Relaxed structures: Pm-3m YZn(111) on Fm-3m La(111)

4 cells of YZn(111) on 7 of La(111), with [01-1] along [2-31]; the film is strained by −2.2% and −2.2% in the plane and +1.8% along its normal. The learned potential PET-MAD placed the film on the substrate, for up to three pairs of terminations. DFT then relaxed up to 6 Å on each side of the interface, with the rest of the substrate held and the rest of the film rigid, and the same atoms of each slab alone.

The interface (28 La, 24 Y and 24 Zn atoms), relaxed in r2SCAN+rVV10:
76
Lattice="-1.8578 9.6535 0 -7.4313 -6.4357 0 0 0 35.84" pbc="T T F"
La -5.57 -3.228 6.893
La -7.428 -0.01 6.893
La -3.712 -0.01 6.893
La -9.286 3.208 6.893
La -5.57 3.208 6.893
La -1.854 3.208 6.893
La -3.712 6.426 6.893
La -7.425 -2.156 9.688
La -3.709 -2.156 9.688
La -5.567 1.062 9.688
La -1.851 1.062 9.688
La -7.425 4.279 9.688
La -3.709 4.279 9.688
La -1.851 7.497 9.688
La -5.298 -3.292 12.468
La -1.849 2.972 12.486
La -5.421 2.972 12.676
La -7.441 0.131 12.849
La -1.898 9.464 12.857
La -3.746 -0.272 13.067
La -3.736 6.223 13.111
La -7.381 -2.38 15.037
La -7.258 4.093 15.213
La -3.225 2.574 15.382
La -2.266 5.992 16.148
La -4.288 -2.532 16.205
La -6.054 1.167 16.235
La -1.26 -0.031 16.292
Zn -4.895 4.433 17.457
Zn -7.716 -3.691 17.672
Zn -3.84 0.033 17.983
Zn -8.467 1.651 18.032
Y -6.776 -0.932 18.741
Y -2.905 2.753 18.811
Y -7.494 4.348 18.756
Y -3.96 7.202 18.914
Zn -5.789 1.917 19.41
Zn -1.096 0.365 19.515
Zn -4.809 -2.746 20.057
Zn -1.988 5.316 20.075
Y -3.872 -0.017 20.896
Y -8.468 1.588 20.922
Y -7.633 -3.474 20.96
Y -4.854 4.581 20.956
Zn -6.697 -0.742 21.841
Zn -3.898 7.32 21.903
Zn -2.941 2.596 22.059
Zn -7.58 4.213 22.065
Y -4.796 -2.764 23.01
Y -1.121 0.354 22.987
Y -5.752 1.962 23.001
Y -2.011 5.271 23.016
Zn -7.598 -3.346 24.02
Zn -3.883 -0.128 24.02
Zn -8.527 1.481 24.02
Zn -4.812 4.699 24.02
Y -6.668 -0.665 25.025
Y -2.953 2.552 25.025
Y -7.597 4.161 25.025
Y -3.882 7.379 25.025
Zn -4.811 -2.808 26.126
Zn -1.096 0.41 26.126
Zn -5.74 2.019 26.126
Zn -2.025 5.236 26.126
Y -7.597 -3.349 27.154
Y -3.881 -0.132 27.154
Y -8.526 1.477 27.154
Y -4.81 4.695 27.154
Zn -6.669 -0.669 28.199
Zn -2.953 2.549 28.199
Zn -7.598 4.158 28.199
Zn -3.882 7.376 28.199
Y -4.814 -2.816 29.163
Y -1.098 0.402 29.163
Y -5.743 2.011 29.163
Y -2.027 5.229 29.163

The strained slab of Pm-3m YZn(111) alone (24 Y and 24 Zn atoms), relaxed in r2SCAN+rVV10:
48
Lattice="-1.8578 9.6535 0 -7.4313 -6.4357 0 0 0 25.6" pbc="T T F"
Zn -7.614 -3.406 7.292
Zn -3.899 -0.188 7.292
Zn -8.543 1.421 7.292
Zn -4.828 4.639 7.292
Y -6.683 -0.717 7.971
Y -2.967 2.501 7.971
Y -7.612 4.11 7.971
Y -3.896 7.328 7.971
Zn -4.825 -2.861 8.827
Zn -1.109 0.357 8.827
Zn -5.754 1.966 8.827
Zn -2.038 5.183 8.827
Y -7.612 -3.4 10.082
Y -3.897 -0.182 10.082
Y -8.541 1.427 10.082
Y -4.826 4.645 10.082
Zn -6.681 -0.712 11.117
Zn -2.965 2.506 11.117
Zn -7.61 4.115 11.117
Zn -3.894 7.333 11.117
Y -4.825 -2.863 12.144
Y -1.109 0.355 12.144
Y -5.754 1.964 12.144
Y -2.038 5.181 12.144
Zn -7.611 -3.397 13.164
Zn -3.896 -0.179 13.164
Zn -8.54 1.43 13.164
Zn -4.825 4.648 13.164
Y -6.681 -0.716 14.168
Y -2.966 2.501 14.168
Y -7.61 4.11 14.168
Y -3.895 7.328 14.168
Zn -4.824 -2.859 15.269
Zn -1.109 0.359 15.269
Zn -5.753 1.968 15.269
Zn -2.038 5.185 15.269
Y -7.61 -3.401 16.297
Y -3.894 -0.183 16.297
Y -8.539 1.426 16.297
Y -4.823 4.644 16.297
Zn -6.682 -0.72 17.342
Zn -2.966 2.498 17.342
Zn -7.611 4.107 17.342
Zn -3.895 7.325 17.342
Y -4.827 -2.867 18.306
Y -1.111 0.351 18.306
Y -5.756 1.96 18.306
Y -2.04 5.177 18.306

The interface (28 La, 24 Y and 24 Zn atoms), relaxed in r2SCAN+rVV10:
76
Lattice="-1.8578 9.6535 0 -7.4313 -6.4357 0 0 0 35.84" pbc="T T F"
La -5.57 -3.228 6.848
La -7.428 -0.01 6.848
La -3.712 -0.01 6.848
La -9.286 3.208 6.848
La -5.57 3.208 6.848
La -1.854 3.208 6.848
La -3.712 6.426 6.848
La -7.425 -2.156 9.643
La -3.709 -2.156 9.643
La -5.567 1.062 9.643
La -1.851 1.062 9.643
La -7.425 4.279 9.643
La -3.709 4.279 9.643
La -1.851 7.497 9.643
La -1.682 -1.337 12.523
La -5.779 -1.212 12.521
La -1.845 5.316 12.483
La -3.558 2.336 12.551
La -7.429 -4.332 12.969
La -7.431 1.969 13.003
La -5.529 5.244 13.042
La -3.72 -0.067 14.582
La -7.058 -0.628 15.962
La -2.464 3.185 15.991
La -3.369 6.933 15.955
La -4.955 -3.218 16.15
La -0.344 0.44 16.153
La -5.777 2.581 16.155
Y -3.711 -0.089 17.965
Y -7.498 -3.191 18.49
Y -8.37 1.421 18.477
Y -4.514 4.813 18.473
Zn -7.412 4.224 18.755
Zn -2.849 2.482 19.242
Zn -6.338 -0.574 19.3
Zn -3.777 7.578 19.286
Y -4.643 -2.824 20.294
Y -0.841 0.509 20.303
Y -5.624 2.151 20.31
Y -1.853 5.295 20.414
Zn -3.71 -0.061 21.034
Zn -7.428 -3.245 21.519
Zn -8.375 1.5 21.492
Zn -4.599 4.768 21.516
Y -6.417 -0.571 22.386
Y -2.796 2.554 22.383
Y -7.425 4.225 22.376
Y -3.759 7.513 22.389
Zn -4.656 -2.776 23.425
Zn -1.846 5.324 23.384
Zn -0.875 0.505 23.458
Zn -5.578 2.142 23.454
Y -7.419 -3.263 24.48
Y -3.703 -0.046 24.48
Y -8.348 1.563 24.48
Y -4.632 4.781 24.48
Zn -6.49 -0.58 25.524
Zn -2.774 2.638 25.524
Zn -7.419 4.247 25.524
Zn -3.703 7.465 25.524
Y -4.631 -2.729 26.54
Y -0.916 0.489 26.54
Y -5.56 2.098 26.54
Y -1.844 5.316 26.54
Zn -7.42 -3.265 27.702
Zn -3.704 -0.047 27.702
Zn -8.349 1.562 27.702
Zn -4.633 4.78 27.702
Y -6.489 -0.583 28.688
Y -2.774 2.635 28.688
Y -7.418 4.244 28.688
Y -3.702 7.461 28.688
Zn -4.632 -2.729 29.307
Zn -0.916 0.489 29.307
Zn -5.561 2.098 29.307
Zn -1.845 5.316 29.307

The strained slab of Pm-3m YZn(111) alone (24 Y and 24 Zn atoms), relaxed in r2SCAN+rVV10:
48
Lattice="-1.8578 9.6535 0 -7.4313 -6.4357 0 0 0 25.6" pbc="T T F"
Y -7.437 -3.168 7.306
Y -3.732 0.049 7.304
Y -8.367 1.661 7.306
Y -4.663 4.875 7.305
Zn -6.516 -0.487 8.297
Zn -2.797 2.732 8.288
Zn -7.444 4.339 8.302
Zn -3.726 7.558 8.29
Y -4.651 -2.628 9.368
Y -0.944 0.587 9.364
Y -5.578 2.195 9.368
Y -1.871 5.413 9.363
Zn -7.442 -3.174 10.363
Zn -3.727 0.043 10.369
Zn -8.371 1.655 10.36
Zn -4.658 4.872 10.366
Y -6.515 -0.486 11.463
Y -2.795 2.733 11.464
Y -7.442 4.339 11.463
Y -3.721 7.558 11.465
Zn -4.651 -2.625 12.451
Zn -0.936 0.592 12.451
Zn -5.58 2.201 12.454
Zn -1.865 5.417 12.453
Y -7.438 -3.164 13.485
Y -3.722 0.054 13.485
Y -8.367 1.663 13.485
Y -4.651 4.881 13.485
Zn -6.509 -0.48 14.529
Zn -2.793 2.738 14.529
Zn -7.438 4.347 14.529
Zn -3.722 7.564 14.529
Y -4.65 -2.629 15.545
Y -0.935 0.589 15.545
Y -5.579 2.198 15.545
Y -1.864 5.415 15.545
Zn -7.439 -3.165 16.708
Zn -3.723 0.053 16.708
Zn -8.368 1.662 16.708
Zn -4.652 4.88 16.708
Y -6.508 -0.483 17.693
Y -2.793 2.734 17.693
Y -7.437 4.343 17.693
Y -3.722 7.561 17.693
Zn -4.651 -2.629 18.313
Zn -0.935 0.589 18.313
Zn -5.58 2.198 18.313
Zn -1.864 5.416 18.313
